Relaxed structures: Cr3CN

Films of Cr3CN with (110) faces were cut to different thicknesses. Each has the bulk's composition, and bare surfaces. Indices refer to the conventional cell of the ordered crystal (Cmcm). The in-plane lattice was held at the bulk's, and all atoms relaxed.

The (110) surface of Cr3CN (Cmcm), 5.3 Å film, relaxed in r2SCAN:
20
Lattice="6.8301 0 0 0 4.7928 0 0 0 17.4983" pbc="T T F"
C 1.708 3.282 6.83
Cr 3.719 3.92 6.753
Cr 6.526 3.92 6.753
N 0.02 0.845 7.267
N 3.395 0.845 7.267
Cr 5.123 1.534 7.261
Cr 1.708 0.105 7.838
C 5.123 3.357 7.976
Cr 0.552 2.442 8.299
Cr 2.863 2.442 8.299
Cr 3.967 4.753 9.2
Cr 6.278 4.753 9.2
C 1.708 3.839 9.522
Cr 5.123 2.298 9.661
Cr 1.708 0.869 10.237
N 3.435 1.558 10.231
N 6.81 1.558 10.231
Cr 0.304 3.276 10.745
Cr 3.111 3.276 10.745
C 5.123 3.913 10.668

The (110) surface of Cr3CN (Cmcm), 5.3 Å film, relaxed in PBEsol:
20
Lattice="6.8173 0 0 0 4.7598 0 0 0 17.4983" pbc="T T F"
Cr 3.713 3.885 6.755
Cr 6.513 3.885 6.755
C 1.704 3.237 6.862
N 0.027 0.839 7.267
N 3.382 0.839 7.267
Cr 5.113 1.52 7.261
Cr 1.704 0.101 7.842
C 5.113 3.351 7.986
Cr 0.541 2.409 8.326
Cr 2.868 2.409 8.326
Cr 3.949 4.737 9.172
Cr 6.277 4.737 9.172
C 1.704 3.795 9.512
Cr 5.113 2.286 9.656
Cr 1.704 0.866 10.238
N 3.436 1.547 10.231
N 6.79 1.547 10.231
C 5.113 3.909 10.636
Cr 0.304 3.261 10.743
Cr 3.105 3.261 10.743

The (110) surface of Cr3CN (Cmcm), 7.9 Å film, relaxed in r2SCAN:
30
Lattice="6.8301 0 0 0 4.7928 0 0 0 20.1326" pbc="T T F"
Cr 3.7 3.879 6.708
Cr 6.545 3.879 6.708
C 1.708 3.268 6.772
N 3.42 0.819 7.269
N 6.825 0.819 7.269
Cr 5.123 1.548 7.265
Cr 1.708 0.085 7.773
C 5.123 3.381 7.965
Cr 0.537 2.499 8.327
Cr 2.878 2.499 8.327
Cr 3.917 4.76 9.13
Cr 6.328 4.76 9.13
C 1.708 3.871 9.415
Cr 5.123 2.447 9.721
N 0 1.602 10.066
N 3.415 1.602 10.066
Cr 1.708 0.757 10.411
C 5.123 4.126 10.717
Cr 0.502 3.237 11.003
Cr 2.913 3.237 11.003
Cr 3.952 0.705 11.805
Cr 6.293 0.705 11.805
C 1.708 4.616 12.168
Cr 5.123 3.119 12.36
Cr 1.708 1.656 12.868
N 0.005 2.385 12.863
N 3.41 2.385 12.863
Cr 0.285 4.118 13.425
Cr 3.13 4.118 13.425
C 5.123 4.729 13.361

The (110) surface of Cr3CN (Cmcm), 7.9 Å film, relaxed in PBEsol:
30
Lattice="6.8173 0 0 0 4.7598 0 0 0 20.1326" pbc="T T F"
Cr 3.702 3.851 6.722
Cr 6.524 3.851 6.722
C 1.704 3.218 6.811
N 0.005 0.815 7.28
N 3.404 0.815 7.28
Cr 5.113 1.533 7.275
Cr 1.704 0.079 7.786
C 5.113 3.38 7.985
Cr 0.529 2.462 8.346
Cr 2.88 2.462 8.346
Cr 3.899 4.731 9.13
Cr 6.327 4.731 9.13
C 1.704 3.822 9.429
Cr 5.113 2.428 9.728
N 0 1.591 10.066
N 3.409 1.591 10.066
Cr 1.704 0.754 10.405
C 5.113 4.119 10.703
Cr 0.491 3.21 11.002
Cr 2.918 3.21 11.002
Cr 3.938 0.72 11.786
Cr 6.288 0.72 11.786
C 1.704 4.562 12.148
Cr 5.113 3.103 12.347
Cr 1.704 1.649 12.858
N 3.413 2.367 12.852
N 6.813 2.367 12.852
C 5.113 4.724 13.321
Cr 0.293 4.091 13.411
Cr 3.115 4.091 13.411

The (110) surface of Cr3CN (Cmcm), 10.5 Å film, relaxed in r2SCAN:
40
Lattice="6.8301 0 0 0 4.7928 0 0 0 22.767" pbc="T T F"
Cr 3.704 3.889 6.692
Cr 6.541 3.889 6.692
C 1.708 3.264 6.77
N 3.425 0.819 7.25
N 6.82 0.819 7.25
Cr 5.123 1.557 7.261
Cr 1.708 0.085 7.769
C 5.123 3.389 7.953
Cr 0.539 2.507 8.326
Cr 2.876 2.507 8.326
Cr 3.932 4.771 9.117
Cr 6.313 4.771 9.117
C 1.708 3.827 9.409
Cr 5.123 2.443 9.727
N 0.001 1.605 10.056
N 3.414 1.605 10.056
Cr 1.708 0.73 10.328
C 5.123 4.155 10.711
Cr 0.458 3.286 10.997
Cr 2.957 3.286 10.997
Cr 3.873 0.719 11.77
Cr 6.372 0.719 11.77
C 1.708 4.643 12.056
Cr 5.123 3.275 12.439
N -0.001 2.4 12.71
N 3.416 2.4 12.71
Cr 1.708 1.562 13.04
C 5.123 0.178 13.358
Cr 0.517 4.027 13.65
Cr 2.898 4.027 13.65
Cr 3.954 1.498 14.44
Cr 6.291 1.498 14.44
C 1.708 0.616 14.813
Cr 5.123 3.92 14.998
Cr 1.708 2.448 15.506
N 0.01 3.186 15.517
N 3.405 3.186 15.517
C 5.123 0.741 15.997
Cr 0.289 0.116 16.074
Cr 3.126 0.116 16.074

The (110) surface of Cr3CN (Cmcm), 10.5 Å film, relaxed in PBEsol:
40
Lattice="6.8173 0 0 0 4.7598 0 0 0 22.767" pbc="T T F"
Cr 3.705 3.854 6.715
Cr 6.522 3.854 6.715
C 1.704 3.215 6.815
N 3.411 0.812 7.272
N 6.815 0.812 7.272
Cr 5.113 1.542 7.284
Cr 1.704 0.079 7.788
C 5.113 3.386 7.984
Cr 0.531 2.47 8.357
Cr 2.878 2.47 8.357
Cr 3.911 4.739 9.126
Cr 6.315 4.739 9.126
C 1.704 3.787 9.425
Cr 5.113 2.427 9.739
N 0 1.591 10.064
N 3.409 1.591 10.064
Cr 1.704 0.727 10.335
C 5.113 4.143 10.709
Cr 0.459 3.256 10.998
Cr 2.95 3.256 10.998
Cr 3.867 0.721 11.768
Cr 6.359 0.721 11.768
C 1.704 4.594 12.058
Cr 5.113 3.251 12.432
N 0 2.387 12.703
N 3.409 2.387 12.703
Cr 1.704 1.551 13.028
C 5.113 0.19 13.342
Cr 0.502 3.998 13.641
Cr 2.906 3.998 13.641
Cr 3.94 1.508 14.41
Cr 6.286 1.508 14.41
C 1.704 0.592 14.783
Cr 5.113 3.898 14.979
Cr 1.704 2.436 15.483
N 0.002 3.166 15.495
N 3.406 3.166 15.495
C 5.113 0.762 15.952
Cr 0.296 0.124 16.052
Cr 3.113 0.124 16.052
